Relaxed structures from a DFT study of interstitial C near the interface of SiO2 on 4H-SiC(1-100)

They can include metastable forms and reference structures, such as a clean host or a free molecule. Learned potentials proposed many of the starting structures, and made any amorphous part.

A periodic cell (C81H4O69Si112, charge +1, net moment 1 μB), relaxed in HSE06:
266
Lattice="12.3112 0 0 0 10.0772 0 -0.1149 0.7693 25.09" pbc="T T T"
Si 7.613 5.159 0.188
Si 4.512 5.276 0.174
C 7.753 7.063 0.189
C 1.471 7.171 0.237
C 4.59 7.187 0.153
H 3.015 10.018 0.169
Si 1.462 5.281 0.308
Si 10.73 5.135 0.362
C 10.728 7.028 0.378
C 6.057 4.572 1.049
Si 6.15 7.765 1.043
Si 6.075 2.686 1.133
Si 3.008 2.778 1.113
C 9.132 4.532 1.137
Si 3.038 7.753 1.123
Si 12.274 2.637 1.152
Si 9.161 2.687 1.227
C 12.283 4.524 1.174
C 3.016 4.67 1.18
Si 9.194 7.749 1.198
Si 12.264 7.749 1.186
C 3.022 9.621 1.193
C 6.147 9.648 1.157
C 9.167 9.644 1.183
C 12.212 9.627 1.194
Si 1.477 0.185 2.031
Si 4.572 0.196 2.011
C 1.509 2.078 2.022
C 4.529 2.094 1.997
Si 7.639 0.183 2.086
Si 10.698 0.177 2.088
C 7.607 2.078 2.065
C 10.721 2.07 2.067
C 6.125 7.11 2.845
Si 3.02 5.244 2.939
Si 6.085 5.211 2.865
Si 9.152 5.203 2.913
Si 12.258 5.191 2.941
C 3.028 7.13 2.913
C 9.178 7.099 2.949
C 12.26 7.091 2.945
Si 1.487 2.699 3.799
Si 4.543 2.703 3.783
Si 7.617 2.7 3.818
Si 10.712 2.696 3.821
C 1.486 4.588 3.834
C 4.559 4.594 3.797
C 7.612 4.587 3.798
C 10.699 4.582 3.81
Si 1.487 7.739 3.812
Si 4.579 7.745 3.768
Si 7.633 7.728 3.804
Si 10.717 7.723 3.826
C 1.472 9.627 3.81
C 4.569 9.633 3.793
C 7.635 9.615 3.844
C 10.702 9.612 3.845
Si 3.022 0.177 4.674
Si 6.09 0.181 4.698
Si 9.168 0.174 4.718
Si 12.248 0.177 4.695
C 3.017 2.073 4.685
C 6.078 2.074 4.686
C 9.164 2.071 4.699
C 12.254 2.073 4.693
Si 1.472 5.219 5.6
Si 4.555 5.221 5.567
Si 7.618 5.22 5.575
Si 10.698 5.217 5.581
C 1.477 7.113 5.598
C 4.566 7.116 5.56
C 7.626 7.111 5.587
C 10.705 7.107 5.601
Si 3.008 2.7 6.448
Si 6.08 2.699 6.448
Si 9.16 2.7 6.46
Si 12.24 2.699 6.457
C 3.018 4.589 6.482
C 6.079 4.587 6.461
C 9.163 4.589 6.47
C 12.231 4.587 6.482
Si 3.027 7.734 6.458
Si 6.091 7.738 6.466
Si 9.165 7.734 6.478
Si 12.24 7.733 6.476
C 3.015 9.622 6.453
C 6.088 9.626 6.478
C 9.166 9.622 6.493
C 12.238 9.622 6.469
C 1.466 2.07 7.335
C 4.542 2.074 7.327
C 7.619 2.074 7.339
C 10.699 2.079 7.35
Si 1.47 10.254 7.316
Si 4.544 10.256 7.337
Si 7.627 10.259 7.36
Si 10.706 10.259 7.356
Si 6.077 5.222 8.225
Si 9.159 5.225 8.244
C 3.025 7.109 8.249
C 6.094 7.114 8.247
Si 3.014 5.216 8.26
Si 12.218 5.216 8.255
C 9.162 7.115 8.263
C 12.228 7.108 8.263
Si 1.45 2.696 9.093
Si 4.541 2.709 9.077
Si 7.612 2.704 9.099
Si 10.68 2.713 9.114
C 1.447 4.576 9.123
C 7.61 4.591 9.088
Si 1.472 7.724 9.104
Si 4.568 7.722 9.143
Si 7.627 7.744 9.145
C 1.459 9.618 9.087
C 4.54 9.608 9.122
C 7.629 9.63 9.143
C 10.705 9.618 9.145
C 4.561 4.597 9.168
C 10.68 4.603 9.189
Si 10.69 7.729 9.163
C 3.006 2.056 9.943
C 6.057 2.065 9.947
Si 2.99 10.251 9.933
C 9.148 2.074 9.987
C 12.214 2.083 9.99
Si 6.072 10.26 9.986
Si 9.175 10.269 10.021
Si 12.248 10.274 9.961
Si 7.603 5.233 10.832
Si 1.441 5.192 10.888
C 1.476 7.082 10.873
C 7.631 7.135 10.935
Si 4.589 5.206 10.982
Si 10.683 5.236 11.001
C 4.583 7.129 10.957
C 10.695 7.149 10.99
Si 2.988 2.64 11.699
Si 6.035 2.678 11.688
Si 9.159 2.679 11.753
Si 12.202 2.664 11.782
C 2.966 4.534 11.752
C 6.165 4.549 11.847
C 9.079 4.562 11.771
Si -0.015 7.733 11.775
Si 2.989 7.7 11.764
Si 6.121 7.8 11.845
C 0.121 9.64 11.826
C 2.8 9.633 11.79
C 6.038 9.677 11.762
C 9.214 9.686 11.813
C 12.239 4.575 11.905
Si 9.143 7.81 11.858
C 1.458 10.291 12.033
C 1.445 1.655 12.335
C 7.567 2.119 12.599
Si 4.463 10.295 12.646
Si 7.604 10.333 12.645
C 4.502 2.103 12.652
C 10.686 2.063 12.665
Si 10.785 10.282 12.758
O 8.662 4.948 13.125
O 3.13 6.928 13.215
O -0.028 7.054 13.267
Si 2.951 5.319 13.431
Si 7.126 4.447 13.516
O 6.369 7.513 13.473
O 8.955 7.576 13.49
Si 0.067 5.457 13.599
H 10.675 2.491 13.676
O 7.297 2.829 13.836
H 4.451 9.755 14.018
Si 1.443 1.446 14.234
O 1.537 5.104 14.168
O 7.589 9.743 14.159
Si 4.107 2.865 14.295
O 4.073 4.504 14.265
Si 7.654 8.12 14.328
O 10.931 9.752 14.303
O 1.816 9.975 14.544
O 2.574 2.459 14.702
O 11.394 5.131 14.834
O 6.56 5.058 14.863
O 4.918 2.377 15.578
O 2.934 7.833 15.776
O 7.707 7.881 15.919
Si 1.848 9.036 15.886
Si 11.263 9.412 15.872
O 0.315 8.516 16.026
Si 11.48 4.738 16.409
Si 6.271 5.247 16.446
O 11.101 3.168 16.493
O 5.259 6.521 16.532
O 10.01 8.746 16.602
O 11.629 0.687 16.652
Si 4.134 7.611 16.878
O 0.659 4.935 17.048
O 7.756 5.315 16.999
O 2.354 10.058 17.044
Si 4.504 2.949 17.051
O 3.147 3.83 17.098
O 4.762 9.109 17.138
Si 8.558 8.399 17.239
O 5.664 4.025 17.331
O 10.395 5.548 17.267
Si 11.801 2.058 17.435
O 1.048 2.437 17.629
Si 1.698 3.915 17.789
Si 3.761 10.194 17.865
O 4.354 1.618 17.961
Si 8.956 5.582 18.008
O 7.821 9.669 17.968
O 3.336 7.21 18.229
O 8.729 7.181 18.329
O 11.159 2.065 18.897
O 8.887 4.397 19.125
O 1.911 4.305 19.339
O 3.462 9.653 19.355
Si 8.044 10.222 19.514
Si 3.436 8.043 19.62
O 9.613 9.812 19.646
O 7.914 1.806 19.777
O 4.886 7.666 20.197
Si 8.592 3.271 20.292
O 11.733 8.185 20.33
Si 11.342 2.158 20.505
O 2.121 7.688 20.452
O 7.029 9.325 20.469
Si 1.27 4.345 20.825
Si 10.702 9.383 20.757
O 9.966 2.822 21.018
O 0.255 3.095 20.962
O 0.47 5.756 20.971
Si 0.653 7.366 21.039
O 11.557 0.654 21.071
Si 6.16 8.067 21.102
O 7.011 6.701 21.281
O 7.833 4.185 21.43
O 2.464 4.157 21.931
O 9.712 8.946 21.947
Si 7.846 5.637 22.183
O 9.287 6.401 22.39
O 5.505 8.368 22.542
O 0.634 7.875 22.559
Si 9.401 7.877 23.081
O 2.924 8.962 23.124
Si 2.738 4.507 23.487
Si 1.391 8.779 23.643
Si 4.462 8.932 23.616
O 7.327 5.447 23.718
O 0.74 10.284 23.689
O 4.937 10.499 23.748
O 4.081 5.42 23.757
O 7.622 0.891 23.865
O 10.465 0.86 23.899
O 1.444 5.407 23.902
O 8.02 8.225 23.912
H 10.669 5.486 24.044
O 10.664 8.117 24.069
Si 11.957 1.021 24.565
Si 6.149 1.116 24.555
Si 9.043 1.198 24.606
O 2.846 3.26 24.56
O 5.939 2.722 24.747
O 12.195 2.638 24.768
O 9.054 2.818 24.819

A periodic cell (C81H4O69Si112), relaxed in HSE06:
266
Lattice="12.3112 0 0 0 10.0772 0 -0.1149 0.7693 25.09" pbc="T T T"
Si 7.616 5.162 0.192
Si 4.514 5.28 0.175
C 7.757 7.067 0.19
C 1.474 7.174 0.238
C 4.594 7.191 0.153
H 3.018 10.021 0.169
Si 1.465 5.284 0.31
Si 10.734 5.139 0.365
C 10.732 7.031 0.379
C 6.06 4.576 1.049
Si 6.153 7.768 1.045
Si 6.078 2.69 1.134
Si 3.011 2.781 1.114
C 9.136 4.535 1.138
Si 3.041 7.757 1.126
Si 12.277 2.64 1.154
Si 9.165 2.69 1.227
C 12.287 4.527 1.175
C 3.019 4.674 1.181
Si 9.198 7.752 1.2
Si 12.267 7.752 1.189
C 3.025 9.625 1.193
C 9.171 9.648 1.182
C 12.216 9.63 1.195
C 6.15 9.652 1.157
Si 1.481 0.189 2.034
Si 4.574 0.199 2.014
C 1.513 2.082 2.021
C 4.532 2.098 1.996
Si 7.643 0.186 2.087
Si 10.702 0.18 2.091
C 7.61 2.082 2.062
C 10.724 2.074 2.066
C 6.128 7.114 2.845
Si 3.023 5.248 2.942
Si 6.087 5.215 2.868
Si 9.156 5.208 2.916
Si 12.262 5.195 2.945
C 3.031 7.135 2.913
C 9.182 7.103 2.948
C 12.264 7.096 2.945
Si 1.49 2.703 3.802
Si 4.546 2.707 3.785
Si 7.621 2.704 3.817
Si 10.716 2.7 3.823
C 1.489 4.592 3.834
C 4.562 4.598 3.797
C 7.616 4.592 3.797
C 10.703 4.587 3.81
Si 1.49 7.743 3.817
Si 4.581 7.75 3.772
Si 7.636 7.732 3.807
Si 10.721 7.728 3.831
C 1.476 9.631 3.811
C 4.572 9.638 3.793
C 7.638 9.62 3.841
C 10.707 9.617 3.845
Si 3.024 0.182 4.681
Si 6.094 0.185 4.7
Si 9.171 0.179 4.721
Si 12.252 0.181 4.702
C 3.02 2.077 4.683
C 6.082 2.079 4.681
C 9.167 2.076 4.694
C 12.258 2.078 4.692
Si 1.475 5.223 5.605
Si 4.557 5.226 5.572
Si 7.622 5.225 5.578
Si 10.703 5.222 5.586
C 1.48 7.118 5.598
C 4.568 7.121 5.56
C 7.63 7.116 5.585
C 10.71 7.112 5.601
Si 6.084 2.703 6.448
Si 3.011 2.704 6.452
Si 9.164 2.704 6.46
Si 12.243 2.703 6.462
C 3.021 4.594 6.481
C 6.083 4.592 6.458
C 9.166 4.594 6.468
C 12.235 4.592 6.482
Si 3.028 7.739 6.466
Si 6.095 7.744 6.469
Si 9.169 7.74 6.482
Si 12.244 7.739 6.485
C 3.017 9.628 6.455
C 6.093 9.631 6.473
C 9.17 9.628 6.489
C 12.242 9.628 6.471
C 1.469 2.076 7.333
C 4.548 2.079 7.319
C 7.623 2.079 7.333
C 10.7 2.085 7.343
Si 1.472 10.259 7.333
Si 4.548 10.261 7.342
Si 7.631 10.263 7.362
Si 10.709 10.264 7.363
Si 6.079 5.228 8.227
Si 9.163 5.231 8.247
C 6.097 7.119 8.244
Si 3.016 5.222 8.266
Si 12.222 5.222 8.263
C 3.026 7.114 8.251
C 9.166 7.121 8.26
C 12.232 7.114 8.266
Si 1.453 2.696 9.101
Si 4.545 2.712 9.074
Si 7.615 2.707 9.098
Si 10.684 2.717 9.114
C 1.451 4.582 9.126
C 7.613 4.596 9.083
Si 1.474 7.735 9.12
Si 4.57 7.731 9.145
Si 7.63 7.75 9.145
C 1.461 9.624 9.097
C 4.544 9.615 9.113
C 7.633 9.635 9.139
C 10.708 9.626 9.14
C 4.565 4.603 9.163
C 10.682 4.609 9.188
Si 10.694 7.74 9.169
C 3.018 2.062 9.927
C 6.063 2.069 9.937
C 9.149 2.079 9.98
C 12.208 2.09 9.979
Si 2.996 10.25 9.96
Si 6.073 10.263 9.984
Si 9.181 10.273 10.024
Si 12.247 10.274 9.996
Si 7.606 5.238 10.83
Si 1.445 5.202 10.898
C 1.478 7.095 10.886
C 7.634 7.14 10.93
Si 4.587 5.212 10.983
Si 10.689 5.243 11.006
C 4.585 7.135 10.952
C 10.698 7.157 10.991
Si 2.987 2.637 11.693
Si 6.034 2.676 11.683
Si 9.162 2.681 11.75
C 2.971 4.538 11.75
Si 12.209 2.66 11.787
C 6.167 4.551 11.839
C 9.08 4.566 11.766
Si 2.997 7.722 11.778
Si -0.016 7.757 11.792
Si 6.121 7.808 11.836
C 2.83 9.642 11.788
C 0.106 9.657 11.834
C 6.045 9.68 11.755
C 9.219 9.692 11.814
C 12.242 4.578 11.905
Si 9.146 7.819 11.856
C 1.471 10.348 12.029
C 1.45 1.666 12.245
C 4.511 2.101 12.631
C 7.568 2.12 12.593
Si 7.608 10.333 12.64
C 10.68 2.072 12.658
Si 4.463 10.294 12.657
Si 10.8 10.291 12.781
O 8.659 4.947 13.12
O 3.154 6.923 13.216
O -0.043 7.051 13.273
Si 2.959 5.316 13.434
Si 7.122 4.445 13.507
O 6.363 7.509 13.463
O 8.946 7.571 13.485
Si 0.07 5.453 13.6
H 10.683 2.502 13.665
O 7.296 2.829 13.831
H 4.526 9.779 14.035
O 1.543 5.128 14.174
O 7.584 9.739 14.155
Si 4.072 2.839 14.269
O 4.078 4.49 14.264
Si 7.645 8.116 14.319
O 10.848 9.752 14.332
Si 1.256 1.474 14.375
O 1.916 10.002 14.546
O 2.546 2.45 14.594
O 11.389 5.114 14.83
O 6.567 5.061 14.858
O 4.877 2.343 15.561
O 2.913 7.816 15.788
O 7.68 7.865 15.913
Si 1.857 9.06 15.851
Si 11.23 9.405 15.882
O 0.312 8.562 16.003
Si 11.449 4.711 16.4
Si 6.244 5.23 16.434
O 11.041 3.15 16.506
O 5.238 6.505 16.528
O 10.006 8.648 16.59
O 11.472 0.632 16.785
Si 4.113 7.598 16.874
Si 4.469 2.92 17.025
O 7.718 5.281 17.024
O 3.103 3.784 17.093
O 0.621 4.899 17.06
O 4.755 9.089 17.144
O 2.339 10.028 17.077
Si 8.548 8.366 17.226
O 5.62 4.006 17.304
O 10.363 5.534 17.253
Si 11.74 2.042 17.448
O 0.998 2.393 17.632
Si 1.656 3.868 17.784
Si 3.753 10.177 17.866
O 4.348 1.601 17.96
Si 8.933 5.561 18.006
O 7.831 9.652 17.96
O 3.338 7.191 18.241
O 8.694 7.157 18.334
O 11.13 2.134 18.931
O 8.886 4.384 19.138
O 1.877 4.26 19.338
O 3.483 9.643 19.369
Si 8.047 10.21 19.501
Si 3.444 8.034 19.621
O 9.617 9.808 19.645
O 7.915 1.795 19.778
O 4.889 7.647 20.208
Si 8.586 3.26 20.301
O 11.742 8.188 20.333
Si 11.325 2.172 20.53
O 2.132 7.686 20.464
O 7.033 9.317 20.463
Si 1.26 4.337 20.829
Si 10.707 9.384 20.753
O 0.233 3.104 21.018
O 0.474 5.758 20.971
Si 0.661 7.367 21.04
O 11.555 0.658 21.071
O 9.943 2.812 21.063
Si 6.163 8.064 21.101
O 7.015 6.7 21.291
O 7.819 4.181 21.435
O 2.465 4.161 21.93
O 9.718 8.942 21.944
Si 7.847 5.632 22.186
O 9.29 6.396 22.392
O 5.511 8.376 22.542
O 0.639 7.875 22.562
Si 9.404 7.875 23.08
O 2.927 8.967 23.126
Si 2.739 4.512 23.485
Si 1.395 8.781 23.645
Si 4.466 8.936 23.616
O 7.331 5.447 23.723
O 0.742 10.286 23.688
O 4.94 10.504 23.748
O 4.083 5.424 23.757
O 7.626 0.894 23.866
O 10.469 0.862 23.9
O 1.447 5.412 23.903
O 8.024 8.225 23.911
H 10.675 5.487 24.048
O 10.667 8.117 24.069
Si 11.96 1.024 24.567
Si 6.152 1.119 24.557
Si 9.047 1.202 24.608
O 2.848 3.265 24.559
O 5.942 2.726 24.746
O -0.113 2.641 24.768
O 9.059 2.821 24.818

A periodic cell (C81H4O69Si112, net moment 2 μB), relaxed in HSE06:
266
Lattice="12.3112 0 0 0 10.0772 0 -0.1149 0.7693 25.09" pbc="T T T"
Si 7.611 5.159 0.19
Si 4.51 5.277 0.177
C 7.752 7.063 0.189
C 1.469 7.171 0.238
C 4.588 7.188 0.153
H 3.012 10.018 0.169
Si 1.459 5.281 0.311
Si 10.727 5.135 0.365
C 10.727 7.028 0.379
C 6.055 4.572 1.049
Si 6.148 7.765 1.046
Si 6.072 2.686 1.135
Si 3.005 2.778 1.116
C 9.13 4.532 1.137
Si 3.035 7.753 1.127
Si 12.271 2.637 1.156
Si 9.159 2.687 1.229
C 12.281 4.524 1.176
C 3.014 4.67 1.181
Si 9.192 7.748 1.2
Si 12.261 7.749 1.19
C 3.019 9.621 1.192
C 6.144 9.648 1.156
C 9.165 9.644 1.182
C 12.209 9.627 1.195
Si 1.475 0.185 2.035
Si 4.568 0.195 2.014
C 1.506 2.078 2.022
C 4.527 2.094 1.997
Si 7.636 0.182 2.087
Si 10.695 0.176 2.092
C 7.604 2.078 2.064
C 10.718 2.07 2.067
C 6.121 7.109 2.844
Si 3.016 5.243 2.943
Si 6.081 5.211 2.869
Si 9.149 5.203 2.917
Si 12.255 5.191 2.946
C 3.025 7.13 2.913
C 9.175 7.099 2.947
C 12.257 7.091 2.945
Si 1.484 2.697 3.804
Si 4.539 2.702 3.788
Si 7.614 2.698 3.821
Si 10.709 2.694 3.826
C 1.482 4.587 3.835
C 4.556 4.593 3.797
C 7.609 4.587 3.798
C 10.696 4.582 3.81
Si 1.484 7.738 3.818
Si 4.575 7.745 3.772
Si 7.629 7.727 3.807
Si 10.714 7.723 3.831
C 1.469 9.626 3.81
C 4.565 9.633 3.792
C 7.631 9.615 3.839
C 10.699 9.611 3.844
Si 3.018 0.176 4.68
Si 6.088 0.179 4.7
Si 9.163 0.173 4.72
Si 12.245 0.176 4.702
C 3.013 2.072 4.685
C 6.075 2.073 4.685
C 9.16 2.07 4.698
C 12.251 2.072 4.693
Si 1.468 5.217 5.606
Si 4.55 5.22 5.573
Si 7.614 5.219 5.579
Si 10.695 5.215 5.587
C 1.473 7.111 5.597
C 4.561 7.115 5.559
C 7.622 7.11 5.584
C 10.701 7.106 5.6
Si 3.003 2.697 6.455
Si 6.075 2.697 6.454
Si 9.157 2.697 6.466
Si 12.237 2.696 6.464
C 3.014 4.587 6.481
C 6.075 4.585 6.46
C 9.158 4.587 6.469
C 12.227 4.585 6.481
Si 3.022 7.733 6.465
Si 6.087 7.738 6.469
Si 9.161 7.734 6.48
Si 12.237 7.733 6.483
C 3.011 9.621 6.452
C 6.085 9.625 6.472
C 9.16 9.622 6.486
C 12.234 9.621 6.467
C 1.462 2.067 7.336
C 4.538 2.073 7.327
C 7.615 2.072 7.339
C 10.695 2.078 7.348
Si 1.465 10.25 7.33
Si 4.541 10.253 7.342
Si 7.622 10.256 7.362
Si 10.7 10.256 7.36
Si 6.07 5.22 8.229
Si 9.156 5.222 8.248
C 3.021 7.105 8.249
C 6.089 7.111 8.243
Si 3.009 5.214 8.267
Si 12.214 5.214 8.262
C 9.157 7.113 8.258
C 12.223 7.105 8.262
Si 1.446 2.685 9.107
Si 4.529 2.701 9.087
Si 7.606 2.7 9.105
Si 10.684 2.706 9.122
C 1.443 4.573 9.125
C 7.605 4.588 9.086
Si 1.467 7.727 9.111
Si 4.563 7.728 9.143
Si 7.622 7.743 9.145
C 1.454 9.609 9.085
C 4.537 9.61 9.109
C 7.623 9.628 9.14
C 10.697 9.621 9.129
C 4.556 4.593 9.166
C 10.675 4.599 9.187
Si 10.685 7.736 9.162
C 3.001 2.05 9.947
C 6.051 2.062 9.948
C 9.143 2.072 9.985
C 12.211 2.077 9.993
Si 2.979 10.234 9.966
Si 6.061 10.256 9.985
Si 9.175 10.265 10.017
Si 12.246 10.255 9.994
Si 7.598 5.229 10.832
Si 1.438 5.202 10.892
C 1.47 7.091 10.878
C 7.626 7.132 10.931
Si 4.582 5.209 10.982
Si 10.68 5.238 11
C 4.582 7.128 10.951
C 10.685 7.147 10.982
Si 2.959 2.644 11.706
Si 6.019 2.67 11.695
C 2.966 4.544 11.746
Si 9.161 2.673 11.754
Si 12.222 2.664 11.788
C 6.159 4.546 11.845
C 9.075 4.558 11.767
Si 2.992 7.722 11.765
Si -0.03 7.754 11.774
Si 6.115 7.803 11.838
C 0.075 9.638 11.8
C 2.828 9.629 11.771
C 6.034 9.677 11.76
C 9.205 9.684 11.809
C 12.231 4.583 11.9
Si 9.14 7.811 11.85
C 1.446 10.311 11.982
C 1.444 1.705 12.399
C 7.562 2.117 12.596
Si 7.599 10.331 12.637
C 4.486 2.101 12.655
C 10.689 2.058 12.656
Si 4.446 10.283 12.656
Si 10.794 10.27 12.751
O 8.657 4.947 13.122
O 3.135 6.932 13.213
O -0.043 7.057 13.264
Si 2.95 5.325 13.423
Si 7.121 4.443 13.509
O 6.368 7.508 13.467
O 8.954 7.572 13.484
Si 0.064 5.462 13.588
H 10.678 2.478 13.67
O 7.299 2.828 13.835
H 4.502 9.777 14.042
Si 1.441 1.472 14.24
O 1.535 5.113 14.162
O 7.588 9.74 14.155
Si 4.09 2.865 14.297
O 4.069 4.51 14.262
Si 7.653 8.118 14.316
O 10.906 9.782 14.323
O 1.878 9.998 14.539
O 2.581 2.474 14.767
O 11.397 5.131 14.833
O 6.562 5.057 14.861
O 4.938 2.4 15.574
O 2.939 7.837 15.779
O 7.705 7.876 15.912
Si 1.866 9.06 15.862
Si 11.263 9.419 15.871
O 0.329 8.546 16.009
Si 11.486 4.73 16.401
Si 6.274 5.244 16.44
O 11.103 3.161 16.494
O 5.264 6.52 16.539
O 10.022 8.709 16.595
O 11.577 0.663 16.728
Si 4.136 7.612 16.873
Si 4.512 2.952 17.045
O 7.762 5.305 16.993
O 3.157 3.832 17.128
O 0.662 4.925 17.051
O 4.773 9.105 17.145
O 2.36 10.05 17.059
Si 8.566 8.387 17.224
O 5.669 4.03 17.341
O 10.402 5.537 17.271
Si 11.796 2.056 17.444
O 1.046 2.425 17.644
Si 1.697 3.904 17.792
Si 3.77 10.195 17.861
O 4.37 1.617 17.956
Si 8.96 5.576 18
O 7.834 9.661 17.962
O 3.342 7.211 18.231
O 8.727 7.173 18.326
O 11.157 2.109 18.913
O 8.886 4.396 19.128
O 1.895 4.297 19.347
O 3.482 9.658 19.36
Si 8.046 10.22 19.504
Si 3.442 8.049 19.615
O 9.617 9.82 19.649
O 7.913 1.805 19.772
O 4.885 7.662 20.205
Si 8.588 3.27 20.291
O 11.738 8.195 20.331
Si 11.336 2.172 20.517
O 2.125 7.698 20.451
O 7.031 9.325 20.463
Si 1.264 4.349 20.831
Si 10.705 9.391 20.758
O 9.953 2.821 21.035
O 0.242 3.109 20.997
O 0.473 5.766 20.975
Si 0.659 7.375 21.037
O 11.556 0.664 21.073
Si 6.161 8.07 21.101
O 7.012 6.705 21.285
O 7.825 4.186 21.428
O 2.464 4.162 21.934
O 9.716 8.945 21.946
Si 7.845 5.637 22.183
O 9.287 6.4 22.388
O 5.508 8.376 22.543
O 0.636 7.881 22.559
Si 9.402 7.877 23.08
O 2.923 8.965 23.126
Si 2.735 4.51 23.49
Si 1.391 8.782 23.647
Si 4.462 8.934 23.618
O 7.328 5.447 23.718
O 0.739 10.287 23.69
O 4.935 10.502 23.747
O 4.079 5.422 23.759
O 7.62 0.892 23.865
O 10.464 0.861 23.9
O 1.442 5.41 23.903
O 8.021 8.223 23.91
H 10.668 5.487 24.047
O 10.665 8.115 24.069
Si 11.954 1.022 24.568
Si 6.147 1.117 24.558
Si 9.041 1.198 24.609
O 2.843 3.262 24.56
O 5.937 2.724 24.747
O 12.192 2.639 24.769
O 9.052 2.818 24.819
